Relaxed crystal structures

CsLaHgTe3 (Cmcm), relaxed in r2SCAN+rVV10:
{"group": "Cmcm", "cell": {"a": 4.643, "b": 16.595, "c": 12.111}, "sites": [["Cs", "4c", 0, 0.252, 0.25], ["La", "4a", 0, 0, 0], ["Hg", "4c", 0, 0.5428, 0.25], ["Te", "4c", 0, 0.9339, 0.25], ["Te", "8f", 0, 0.3691, 0.5523]]}
